Relaxed crystal structures

LiCuO (F-43m), relaxed in r2SCAN:
{"group": "F-43m", "cell": {"a": 4.878}, "sites": [["Li", "4a", 0, 0, 0], ["Cu", "4b", 0.5, 0.5, 0.5], ["O", "4c", 0.25, 0.25, 0.25]]}

Li2Se (F-43m), relaxed in r2SCAN:
{"group": "F-43m", "cell": {"a": 5.839}, "sites": [["Li", "4a", 0, 0, 0], ["Se", "4b", 0.5, 0.5, 0.5], ["Li", "4c", 0.25, 0.25, 0.25]]}
